Relaxed surfaces of LiNaSbCs (P-3m1)

Miller indices refer to the conventional cell with roughly a = 5.1 Å, c = 11.8 Å. A slab's termination, or an adsorbate's site, needn't be the most stable one. Unless it was free, the lattice is the bulk crystal's, which may come from another functional.

A (0001) slab (2 Cs, 2 Li, 2 Na and 2 Sb atoms), relaxed in r2SCAN+rVV10:
8
Lattice="5.1081 0 0 -2.5541 4.4238 0 0 0 25.5775" pbc="T T F"
Cs 0 2.949 8.128
Sb 2.554 1.475 10.46
Li 0 0 10.658
Na 0 2.949 11.914
Na 2.554 1.475 13.663
Li 0 0 14.92
Sb 0 2.949 15.117
Cs 2.554 1.475 17.449

A (10-11) slab (6 Cs, 6 Li, 6 Na and 6 Sb atoms), relaxed in r2SCAN+rVV10:
24
Lattice="5.1081 0 0 2.5541 12.6741 0 0 0 29.2632" pbc="T T F"
Cs 2.554 6.635 8.099
Li 2.554 0.449 9.642
Na 2.554 10.139 9.737
Sb 5.108 8.181 10.32
Sb 5.108 0.382 10.746
Li 2.554 7.694 11.778
Na 5.108 11.011 11.771
Cs 5.108 4.765 11.854
Cs 2.554 1.952 12.886
Li 2.554 11.831 13.551
Na 5.108 8.221 13.653
Sb 2.554 6.262 14.329
Sb 5.108 11.366 14.934
Na 2.554 9.406 15.61
Li 5.108 5.797 15.713
Cs 2.554 3.002 16.378
Cs 5.108 0.189 17.409
Na 2.554 6.617 17.493
Li 5.108 9.934 17.485
Sb 5.108 4.572 18.518
Sb 2.554 9.446 18.943
Na 5.108 7.489 19.526
Li 2.554 4.505 19.621
Cs 5.108 10.993 21.165

A (10-11) slab (10 Cs, 10 Li, 10 Na and 10 Sb atoms), relaxed in r2SCAN+rVV10:
40
Lattice="5.1081 0 0 2.5541 12.6741 0 0 0 37.5543" pbc="T T F"
Cs 2.554 6.475 8.148
Li 2.554 0.52 9.648
Na 2.554 10.092 9.683
Sb 5.108 8.118 10.302
Sb 5.108 0.369 10.728
Na 5.108 10.977 11.656
Li 2.554 7.668 11.786
Cs 5.108 4.74 11.957
Cs 2.554 1.897 12.983
Li 2.554 11.68 13.387
Na 5.108 8.197 13.613
Sb 2.554 6.281 14.402
Sb 5.108 11.245 14.804
Na 2.554 9.318 15.589
Li 5.108 5.957 15.846
Cs 2.554 3.215 16.553
Cs 5.108 0.165 16.96
Li 5.108 9.978 17.453
Na 2.554 6.723 17.735
Sb 5.108 4.857 18.648
Sb 2.554 9.682 18.906
Na 5.108 7.817 19.819
Li 2.554 4.562 20.102
Cs 5.108 1.701 20.594
Cs 5.108 11.325 21.001
Li 2.554 8.583 21.709
Na 5.108 5.222 21.966
Sb 2.554 3.294 22.75
Sb 5.108 8.259 23.152
Na 2.554 6.343 23.941
Li 5.108 2.859 24.167
Cs 5.108 12.642 24.571
Cs 2.554 9.799 25.597
Li 5.108 6.872 25.768
Na 2.554 3.563 25.898
Sb 5.108 1.497 26.826
Sb 2.554 6.422 27.252
Li 2.554 1.345 27.907
Na 5.108 4.447 27.871
Cs 5.108 8.065 29.407

A (10-12) slab (8 Cs, 8 Li, 8 Na and 8 Sb atoms), relaxed in r2SCAN+rVV10:
32
Lattice="5.1081 0 0 0 14.8102 0 0 0 33.6999" pbc="T T F"
Cs 2.554 5.523 8.274
Sb 0 6.185 10.848
Na 2.554 8.247 10.858
Li 0 11.146 11.512
Cs 0 2.452 11.681
Li 2.554 5.36 12.137
Sb 2.554 10.786 12.554
Na 0 8.569 13.036
Na 0 5.467 14.126
Sb 2.554 3.481 14.285
Cs 2.554 14.599 14.667
Li 2.554 8.844 15.01
Cs 0 11.718 15.052
Li 0 2.607 15.507
Sb 0 8.06 16.202
Na 2.554 5.945 16.325
Na 2.554 2.533 17.375
Sb 0 0.418 17.498
Li 0 5.871 18.193
Cs 0 11.571 18.647
Li 2.554 14.444 18.69
Cs 2.554 8.689 19.033
Sb 2.554 4.998 19.415
Na 0 3.011 19.574
Na 0 14.719 20.664
Sb 2.554 12.502 21.146
Li 2.554 3.119 21.563
Cs 0 6.026 22.019
Li 0 12.143 22.188
Na 2.554 0.231 22.842
Sb 0 2.294 22.852
Cs 2.554 2.955 25.426

A (10-12) slab (12 Cs, 12 Li, 12 Na and 12 Sb atoms), relaxed in r2SCAN+rVV10:
48
Lattice="5.1081 0 0 0 14.8102 0 0 0 40.7952" pbc="T T F"
Cs 2.554 5.379 8.21
Sb 0 6.079 10.769
Na 2.554 8.181 10.763
Li 0 11.186 11.523
Cs 0 2.311 11.685
Li 2.554 5.259 12.07
Sb 2.554 10.74 12.514
Na 0 8.515 12.868
Na 0 5.367 14.012
Sb 2.554 3.387 14.262
Li 2.554 8.727 14.741
Cs 2.554 14.566 14.932
Cs 0 11.61 15.113
Li 0 2.59 15.558
Sb 0 7.947 15.98
Na 2.554 5.863 16.215
Na 2.554 2.628 17.464
Sb 0 0.557 17.708
Li 0 5.908 18.132
Cs 2.554 8.801 18.495
Cs 0 11.844 18.904
Li 2.554 14.668 19
Sb 2.554 5.182 19.414
Na 0 3.117 19.729
Na 0 0.076 21.066
Sb 2.554 12.821 21.381
Li 2.554 3.335 21.796
Cs 0 6.159 21.891
Cs 2.554 9.202 22.3
Li 0 12.095 22.663
Sb 0 2.636 23.087
Na 2.554 0.565 23.331
Na 2.554 12.14 24.58
Sb 0 10.056 24.815
Li 0 0.603 25.237
Cs 0 6.393 25.682
Cs 2.554 3.438 25.863
Li 2.554 9.276 26.054
Sb 2.554 14.616 26.534
Na 0 12.636 26.783
Na 0 9.488 27.927
Sb 2.554 7.263 28.281
Li 2.554 12.744 28.725
Cs 0 0.882 29.11
Li 0 6.817 29.272
Na 2.554 9.822 30.032
Sb 0 11.925 30.026
Cs 2.554 12.624 32.585

A (02-23) slab (20 Cs, 20 Li, 20 Na and 20 Sb atoms), relaxed in r2SCAN+rVV10:
80
Lattice="5.1081 0 0 -2.5541 27.2099 0 0 0 39.6932" pbc="T T F"
Li 0 1.642 8.653
Cs 0 5.18 9.314
Sb 2.554 2.42 9.502
Li 0 16.314 10.648
Cs 0 19.842 11.088
Na 0 27.119 11.187
Sb 2.554 17.181 11.426
Na 0 2.017 11.586
Li 2.554 3.844 12.023
Cs 0 23.69 12.527
Cs 2.554 7.432 13.131
Sb 2.554 26.314 13.124
Sb 0 4.771 13.204
Na 2.554 14.725 13.15
Na 0 16.869 13.555
Li 2.554 18.77 13.915
Li 2.554 0.056 14.304
Cs 2.554 11.31 14.424
Na 0 2.019 14.859
Sb 0 13.926 15.036
Sb 0 19.665 15.094
Na 2.554 4.303 15.198
Cs 2.554 22.367 15.383
Li 0 6.211 15.781
Li 2.554 14.858 16.246
Sb 2.554 1.544 16.837
Na 0 16.833 16.823
Cs 2.554 26.053 16.809
Sb 2.554 7.142 16.942
Na 2.554 19.053 17.139
Cs 0 9.848 17.221
Li 0 20.832 17.849
Li 0 2.491 17.991
Na 2.554 4.343 18.608
Cs 0 13.58 18.692
Sb 2.554 16.281 18.792
Na 0 6.542 18.998
Sb 2.554 21.688 19.072
Cs 0 24.386 19.218
Li 2.554 8.316 19.672
Li 0 17.156 20.022
Cs 2.554 1.086 20.475
Sb 0 3.784 20.622
Na 2.554 18.93 20.696
Sb 0 9.191 20.901
Cs 2.554 11.892 21.001
Na 0 21.129 21.085
Li 2.554 22.981 21.703
Li 2.554 4.64 21.844
Cs 2.554 15.623 22.473
Na 0 6.419 22.554
Sb 0 18.33 22.752
Na 2.554 8.639 22.87
Sb 0 23.928 22.856
Cs 2.554 26.628 22.884
Li 0 10.614 23.447
Li 2.554 19.261 23.913
Cs 0 3.105 24.31
Na 0 21.169 24.495
Sb 2.554 5.807 24.6
Sb 2.554 11.546 24.658
Na 2.554 23.453 24.834
Cs 0 14.162 25.269
Li 0 25.416 25.39
Li 0 6.702 25.778
Na 2.554 8.603 26.139
Na 0 10.747 26.543
Sb 2.554 20.701 26.489
Cs 0 18.04 26.563
Sb 2.554 26.368 26.569
Cs 2.554 1.782 27.166
Li 0 21.628 27.67
Na 2.554 23.455 28.107
Sb 0 8.291 28.267
Na 0 25.562 28.506
Cs 2.554 5.63 28.605
Li 2.554 9.158 29.045
Sb 0 23.051 30.191
Cs 2.554 20.292 30.379
Li 2.554 23.83 31.04

A (01-11) slab (10 Cs, 10 Li, 10 Na and 10 Sb atoms), relaxed in r2SCAN+rVV10:
40
Lattice="5.1081 0 0 -2.5541 12.6741 0 0 0 38.5911" pbc="T T F"
Li 0 1.68 8.651
Sb 2.554 2.414 9.562
Cs 0 5.106 9.627
Na 0 12.388 10.888
Na 0 1.784 11.603
Cs 0 8.795 11.617
Li 2.554 3.623 12.242
Sb 2.554 11.304 12.638
Sb 0 4.342 13.542
Li 0 12.041 13.963
Cs 2.554 6.98 14.216
Na 0 1.253 14.802
Na 2.554 3.437 15.454
Cs 2.554 10.428 16.225
Li 0 5.114 16.429
Sb 2.554 0.444 16.669
Sb 2.554 5.793 17.766
Li 0 1.151 17.985
Cs 0 8.397 18.396
Na 2.554 2.82 18.913
Na 0 4.9 19.679
Cs 0 11.998 20.195
Li 2.554 6.569 20.606
Sb 0 1.928 20.825
Sb 0 7.276 21.922
Li 2.554 2.606 22.162
Cs 2.554 9.967 22.366
Na 0 4.283 23.137
Na 2.554 6.467 23.789
Cs 0 0.74 24.375
Li 0 8.353 24.629
Sb 2.554 3.379 25.049
Sb 2.554 9.091 25.953
Li 0 4.097 26.349
Na 2.554 5.937 26.988
Cs 0 11.599 26.974
Na 0 8.006 27.703
Cs 2.554 2.614 28.964
Sb 0 5.306 29.029
Li 2.554 6.04 29.94

A (03-32) slab (18 Cs, 18 Li, 18 Na and 18 Sb atoms), relaxed in r2SCAN+rVV10:
72
Lattice="5.1081 0 0 0 36.713 0 0 0 33.1466" pbc="T T F"
Li 0 1.661 8.718
Sb 2.554 2.286 9.719
Cs 0 4.949 10.068
Li 2.554 13.838 10.07
Na 2.554 36.1 10.608
Cs 2.554 32.331 10.661
Sb 0 14.509 11.01
Cs 2.554 17.225 11.243
Li 0 27.667 11.363
Na 0 1.39 11.644
Sb 0 34.805 12.181
Na 0 11.788 12.308
Sb 2.554 28.154 12.363
Li 2.554 3.206 12.511
Cs 0 8.194 12.615
Na 2.554 13.766 13.036
Na 2.554 25.189 13.21
Cs 2.554 21.486 13.342
Cs 0 30.693 13.35
Li 2.554 35.363 13.56
Li 0 15.561 13.718
Sb 0 3.766 13.907
Sb 2.554 10.573 13.962
Na 0 26.963 14.287
Na 0 0.502 14.697
Sb 0 23.769 14.766
Cs 2.554 6.306 15.019
Sb 2.554 16.23 15.047
Li 0 11.192 15.345
Li 2.554 28.498 15.301
Na 2.554 2.603 15.637
Cs 0 18.921 15.605
Cs 0 33.636 15.673
Na 2.554 13.061 16.257
Li 2.554 24.203 16.272
Sb 2.554 36.169 16.42
Sb 0 28.928 16.727
Li 0 4.181 16.875
Na 0 15.324 16.89
Cs 2.554 9.464 17.541
Na 0 25.781 17.509
Cs 2.554 31.461 17.474
Li 2.554 17.193 17.802
Li 0 36.599 17.846
Sb 0 12.155 18.099
Cs 0 22.078 18.127
Sb 2.554 4.615 18.381
Na 2.554 27.882 18.449
Na 2.554 1.421 18.86
Sb 0 17.811 19.185
Sb 2.554 24.618 19.24
Li 2.554 12.823 19.428
Li 0 29.734 19.586
Cs 0 6.898 19.804
Cs 2.554 34.404 19.797
Na 0 3.196 19.937
Na 0 14.618 20.11
Cs 2.554 20.191 20.532
Li 0 25.178 20.636
Sb 0 0.23 20.784
Na 2.554 16.597 20.838
Sb 2.554 30.292 20.965
Na 2.554 26.994 21.503
Li 2.554 0.717 21.784
Cs 0 11.16 21.904
Sb 2.554 13.875 22.137
Na 0 28.997 22.538
Cs 0 32.766 22.486
Li 0 14.546 23.076
Cs 2.554 23.435 23.079
Sb 0 26.099 23.427
Li 2.554 26.723 24.428

A (03-32) slab (26 Cs, 26 Li, 26 Na and 26 Sb atoms), relaxed in r2SCAN+rVV10:
104
Lattice="5.1081 0 0 0 36.713 0 0 0 38.8711" pbc="T T F"
Li 0 1.108 8.695
Sb 2.554 1.745 9.666
Li 2.554 14.606 9.724
Cs 0 4.454 9.96
Sb 0 15.184 10.745
Na 2.554 35.661 10.846
Cs 2.554 31.943 10.977
Cs 2.554 17.848 11.214
Na 0 0.953 11.644
Na 0 12.288 11.621
Li 0 27.602 11.756
Cs 0 8.574 12.029
Li 2.554 2.747 12.404
Sb 0 34.466 12.504
Na 2.554 14.259 12.657
Sb 2.554 28.084 12.754
Sb 2.554 10.998 13.235
Na 2.554 25.121 13.544
Li 0 15.988 13.561
Sb 0 3.405 13.748
Cs 2.554 21.406 13.659
Cs 0 30.626 13.788
Li 2.554 35.079 13.849
Cs 2.554 6.021 14.48
Li 0 11.565 14.64
Na 0 26.913 14.666
Na 0 0.265 14.797
Sb 2.554 16.54 14.949
Sb 0 23.698 15.097
Na 2.554 2.418 15.596
Na 2.554 13.303 15.734
Li 2.554 28.46 15.729
Cs 0 19.066 15.922
Cs 0 33.528 16.119
Li 0 4.045 16.625
Li 2.554 24.143 16.574
Cs 2.554 9.608 16.67
Na 0 15.402 16.713
Sb 2.554 36.107 16.668
Sb 0 28.866 17.149
Sb 0 12.263 17.453
Na 0 25.72 17.819
Li 2.554 16.989 17.91
Li 0 0.049 18.005
Sb 2.554 4.669 17.99
Cs 2.554 31.383 18.103
Cs 0 22.065 18.449
Cs 0 7.231 18.709
Li 2.554 12.783 18.838
Na 2.554 27.704 18.876
Na 2.554 1.645 19.014
Sb 0 17.487 19.338
Sb 2.554 24.556 19.533
Na 0 3.685 19.857
Na 0 14.34 19.995
Li 0 29.261 20.033
Cs 2.554 34.812 20.162
Cs 2.554 19.979 20.422
Cs 0 10.66 20.768
Sb 0 0.662 20.881
Li 2.554 5.281 20.866
Li 0 25.054 20.961
Na 2.554 16.324 21.052
Sb 2.554 29.78 21.419
Sb 2.554 13.177 21.722
Li 2.554 1.285 22.247
Sb 0 5.936 22.203
Na 2.554 26.642 22.158
Cs 0 32.435 22.201
Li 0 17.9 22.297
Cs 2.554 8.515 22.752
Cs 2.554 22.978 22.949
Li 0 13.583 23.142
Na 0 28.741 23.137
Na 0 2.913 23.275
Sb 2.554 18.345 23.774
Sb 0 25.504 23.922
Na 2.554 5.065 24.074
Na 2.554 15.131 24.205
Li 2.554 30.478 24.231
Cs 0 36.022 24.391
Li 0 6.964 25.022
Sb 2.554 1.926 25.123
Cs 2.554 11.418 25.083
Cs 0 20.637 25.212
Na 0 16.923 25.327
Li 2.554 26.055 25.31
Sb 0 31.045 25.636
Sb 0 13.96 26.117
Na 0 27.784 26.215
Sb 2.554 7.577 26.367
Li 0 2.583 26.467
Cs 2.554 33.469 26.842
Li 2.554 14.441 27.115
Na 2.554 4.378 27.227
Na 2.554 29.756 27.25
Cs 0 24.196 27.657
Cs 0 10.1 27.894
Na 0 6.383 28.025
Sb 2.554 26.859 28.126
Cs 2.554 0.876 28.911
Li 0 27.437 29.147
Sb 0 3.585 29.205
Li 2.554 4.223 30.176

A (01-12) slab (8 Cs, 8 Li, 8 Na and 8 Sb atoms), relaxed in r2SCAN+rVV10:
32
Lattice="5.1081 0 0 0 14.8102 0 0 0 33.1093" pbc="T T F"
Li 0 1.556 8.723
Cs 0 5.146 8.937
Sb 2.554 2.439 9.444
Na 2.554 0.246 11.508
Na 0 2.302 11.594
Li 2.554 4.13 11.802
Cs 2.554 7.793 12.348
Sb 0 5.177 12.863
Cs 2.554 11.804 13.011
Sb 0 14.443 13.484
Li 2.554 0.687 14.61
Na 0 2.681 14.925
Na 2.554 4.988 14.906
Li 0 7.008 15.137
Cs 0 10.857 15.896
Sb 2.554 8.116 16.114
Sb 2.554 2.455 16.995
Cs 0 14.524 17.213
Li 0 3.563 17.972
Na 2.554 5.583 18.203
Na 0 7.89 18.185
Li 2.554 9.884 18.499
Sb 0 10.939 19.625
Cs 2.554 13.577 20.098
Sb 0 5.394 20.246
Cs 2.554 2.778 20.761
Li 2.554 6.441 21.308
Na 0 8.269 21.515
Na 2.554 10.325 21.601
Sb 2.554 8.132 23.665
Cs 0 5.425 24.172
Li 0 9.015 24.386

A (01-12) slab (12 Cs, 12 Li, 12 Na and 12 Sb atoms), relaxed in r2SCAN+rVV10:
48
Lattice="5.1081 0 0 0 14.8102 0 0 0 40.2046" pbc="T T F"
Li 0 1.621 8.675
Cs 0 5.22 8.892
Sb 2.554 2.5 9.408
Na 2.554 0.223 11.396
Na 0 2.362 11.534
Li 2.554 4.219 11.747
Cs 2.554 7.903 12.4
Sb 0 5.28 12.804
Cs 2.554 11.834 13.198
Sb 0 14.491 13.426
Li 2.554 0.775 14.48
Na 0 2.77 14.795
Na 2.554 5.069 14.847
Li 0 7.032 15.189
Sb 2.554 8.093 16.223
Cs 0 10.812 16.168
Sb 2.554 2.537 16.817
Cs 0 14.662 17.118
Li 0 3.62 17.847
Na 2.554 5.535 18.226
Na 0 7.767 18.338
Li 2.554 9.614 18.808
Cs 2.554 13.321 19.719
Sb 0 10.629 19.908
Sb 0 5.227 20.297
Cs 2.554 2.535 20.486
Li 2.554 6.242 21.397
Na 0 8.09 21.866
Na 2.554 10.322 21.979
Li 0 12.236 22.358
Cs 0 1.195 23.087
Sb 2.554 13.319 23.387
Cs 0 5.044 24.036
Sb 2.554 7.763 23.981
Li 0 8.824 25.016
Na 2.554 10.787 25.357
Na 0 13.086 25.41
Li 2.554 0.271 25.724
Sb 0 1.366 26.779
Cs 2.554 4.023 27.007
Sb 0 10.577 27.4
Cs 2.554 7.954 27.804
Li 2.554 11.637 28.457
Na 0 13.494 28.67
Na 2.554 0.823 28.808
Sb 2.554 13.356 30.797
Cs 0 10.637 31.313
Li 0 14.235 31.53

A (20-21) slab (12 Cs, 12 Li, 12 Na and 12 Sb atoms), relaxed in r2SCAN+rVV10:
48
Lattice="5.1081 0 0 2.5541 24.1624 0 0 0 30.8234" pbc="T T F"
Cs 5.108 19.781 8.119
Li 5.108 2.372 8.619
Na 5.108 23.491 9.193
Sb 2.554 2.399 9.736
Cs 2.554 7.129 10.063
Sb 2.554 21.617 10.098
Li 5.108 13.647 10.89
Na 5.108 0.512 10.976
Na 2.554 10.674 11.545
Li 5.108 21.388 11.619
Cs 5.108 4.289 11.661
Sb 2.554 13.744 11.999
Cs 2.554 18.516 12.258
Sb 5.108 8.778 12.406
Li 2.554 1.485 12.553
Na 5.108 11.949 13.344
Na 2.554 22.224 13.356
Cs 5.108 15.767 13.788
Li 2.554 8.621 13.893
Sb 5.108 1.27 14.033
Sb 5.108 20.432 14.41
Cs 5.108 6.052 14.974
Li 2.554 13.139 14.962
Na 5.108 23.698 15.116
Na 5.108 9.711 15.708
Cs 2.554 3.195 15.849
Li 2.554 20.27 15.862
Sb 5.108 12.977 16.413
Sb 2.554 7.976 16.791
Li 5.108 0.626 16.93
Cs 5.109 17.642 17.036
Na 2.554 11.185 17.467
Na 5.108 21.459 17.479
Li 5.108 7.761 18.271
Sb 2.554 0.468 18.417
Cs 2.554 14.893 18.566
Sb 2.555 19.665 18.824
Cs 2.554 4.957 19.162
Li 5.108 12.02 19.204
Na 2.554 22.735 19.278
Na 2.554 8.734 19.847
Li 5.109 19.762 19.933
Sb 2.554 11.792 20.725
Cs 5.108 2.117 20.761
Sb 5.108 6.848 21.087
Na 5.108 9.918 21.631
Li 2.554 6.874 22.205
Cs 5.108 13.628 22.704

A (20-21) slab (18 Cs, 18 Li, 18 Na and 18 Sb atoms), relaxed in r2SCAN+rVV10:
72
Lattice="5.1081 0 0 2.5541 24.1624 0 0 0 37.3469" pbc="T T F"
Cs 5.108 19.955 8.181
Li 5.108 2.512 8.764
Na 5.108 23.653 9.298
Sb 2.554 2.544 9.871
Cs 2.554 6.879 9.993
Sb 2.554 21.771 10.18
Li 5.108 13.46 10.651
Na 5.108 0.655 11.114
Na 2.554 10.421 11.442
Li 5.108 21.541 11.698
Sb 2.554 13.528 11.76
Cs 5.108 4.384 11.857
Sb 5.108 8.561 12.395
Cs 2.554 18.696 12.365
Li 2.554 1.607 12.73
Na 5.108 11.758 13.102
Na 2.554 22.368 13.435
Cs 5.108 15.619 13.539
Li 2.554 8.464 13.879
Sb 5.108 1.373 14.198
Sb 5.108 20.589 14.479
Li 2.554 12.908 14.639
Cs 5.108 5.99 15.175
Na 5.108 23.746 15.247
Na 5.108 9.63 15.602
Li 2.554 20.466 15.964
Cs 2.554 3.223 16.133
Sb 5.108 12.834 16.114
Sb 2.554 7.992 16.879
Cs 5.108 17.792 16.929
Li 5.108 0.5 17.019
Na 2.554 11.135 17.324
Na 5.108 21.452 17.721
Cs 2.554 14.833 17.897
Li 5.108 7.988 18.372
Sb 2.554 0.395 18.503
Sb 2.554 19.718 18.844
Li 5.108 12.125 18.975
Cs 2.554 5.279 19.45
Na 2.554 22.823 19.626
Na 2.554 8.978 20.023
Li 5.108 19.613 20.328
Cs 5.108 2.321 20.418
Sb 2.554 12.121 20.468
Sb 5.108 7.279 21.233
Cs 2.554 16.89 21.213
Li 5.108 23.809 21.383
Na 5.108 10.483 21.745
Na 2.554 20.529 22.1
Cs 5.108 14.122 22.172
Li 2.554 7.204 22.708
Sb 2.554 23.686 22.868
Sb 5.108 18.74 23.149
Li 2.554 11.649 23.468
Cs 5.109 4.494 23.808
Na 5.108 21.907 23.912
Na 5.108 8.355 24.245
Li 2.554 18.506 24.617
Cs 2.554 1.417 24.981
Sb 5.108 11.552 24.952
Cs 5.108 15.729 25.49
Sb 2.555 6.585 25.586
Li 2.554 22.734 25.649
Na 2.554 9.691 25.904
Na 5.108 19.458 26.233
Li 5.109 6.653 26.696
Sb 5.108 22.504 27.167
Cs 2.554 13.233 27.353
Sb 2.554 17.568 27.475
Na 2.554 20.622 28.048
Li 5.108 17.6 28.583
Cs 5.108 0.158 29.166

A (30-32) slab (26 Cs, 26 Li, 26 Na and 26 Sb atoms), relaxed in r2SCAN+rVV10:
104
Lattice="5.1081 0 0 0 36.713 0 0 0 37.2012" pbc="T T F"
Cs 2.554 32.572 7.991
Li 0 2.581 9.076
Cs 0 19.504 9.295
Na 2.554 36.208 9.356
Li 2.554 26.282 10.077
Sb 0 34.262 10.098
Sb 2.554 2.512 10.178
Na 0 23.192 10.497
Cs 2.554 6.832 10.654
Na 0 0.514 11.247
Sb 0 26.242 11.175
Sb 2.554 21.282 11.326
Li 2.554 33.905 11.596
Li 0 13.301 11.724
Cs 0 30.995 12.008
Cs 0 4.185 12.324
Na 2.554 10.27 12.321
Na 2.554 24.304 12.324
Sb 2.554 13.339 12.834
Li 0 20.996 12.842
Li 2.554 1.331 12.92
Sb 0 8.365 13.155
Cs 2.554 28.054 13.215
Cs 2.554 18.111 13.377
Na 0 34.579 13.38
Li 0 25.208 13.954
Na 0 11.501 14.097
Sb 2.554 32.721 14.302
Sb 0 0.979 14.366
Li 2.554 8.193 14.637
Na 2.554 21.752 14.592
Cs 0 15.301 14.718
Na 2.554 35.836 15.273
Sb 2.554 24.93 15.404
Sb 0 19.932 15.604
Li 2.554 12.563 15.728
Cs 0 5.643 15.758
Li 0 32.515 15.771
Cs 2.554 2.717 16.395
Na 0 23.092 16.404
Na 0 9.265 16.453
Cs 2.554 29.827 16.662
Li 2.554 19.77 17.078
Li 0 36.637 17.096
Sb 0 12.418 17.197
Cs 0 26.769 17.352
Sb 2.554 7.56 17.579
Na 2.554 33.422 17.597
Cs 0 17.106 18.072
Li 2.554 23.96 18.144
Na 2.554 10.655 18.331
Sb 0 31.641 18.631
Sb 2.554 36.455 18.57
Na 0 20.727 18.871
Li 0 7.423 19.057
Cs 2.554 14.276 19.129
Sb 0 23.823 19.622
Na 0 34.674 19.604
Cs 2.554 4.614 19.849
Sb 2.554 18.965 20.004
Li 0 11.613 20.124
Li 2.554 31.459 20.105
Cs 0 1.556 20.539
Na 2.554 22.117 20.748
Na 2.554 8.291 20.797
Cs 0 28.665 20.806
Cs 2.554 25.739 21.443
Li 2.554 35.58 21.43
Li 0 18.82 21.473
Sb 2.554 11.451 21.598
Sb 0 6.452 21.797
Na 0 32.259 21.928
Cs 2.554 16.082 22.484
Na 0 9.63 22.609
Li 0 23.189 22.564
Sb 2.554 30.404 22.835
Sb 0 35.374 22.899
Na 2.554 19.882 23.104
Li 2.554 6.175 23.247
Cs 0 13.271 23.824
Na 2.554 33.516 23.821
Cs 0 3.328 23.986
Sb 2.554 23.017 24.046
Li 0 30.052 24.282
Li 2.554 10.386 24.359
Sb 0 18.043 24.367
Na 0 7.079 24.877
Na 0 21.113 24.881
Cs 2.554 27.197 24.877
Cs 2.554 0.388 25.193
Li 2.554 18.081 25.477
Li 0 34.19 25.605
Sb 0 10.1 25.875
Sb 2.554 5.14 26.026
Na 2.554 30.868 25.954
Cs 0 24.55 26.547
Na 2.554 8.19 26.704
Sb 0 28.871 27.024
Li 0 5.1 27.124
Sb 2.554 33.833 27.104
Na 0 31.888 27.845
Cs 2.554 11.879 27.906
Li 2.554 28.801 28.125
Cs 0 35.523 29.21
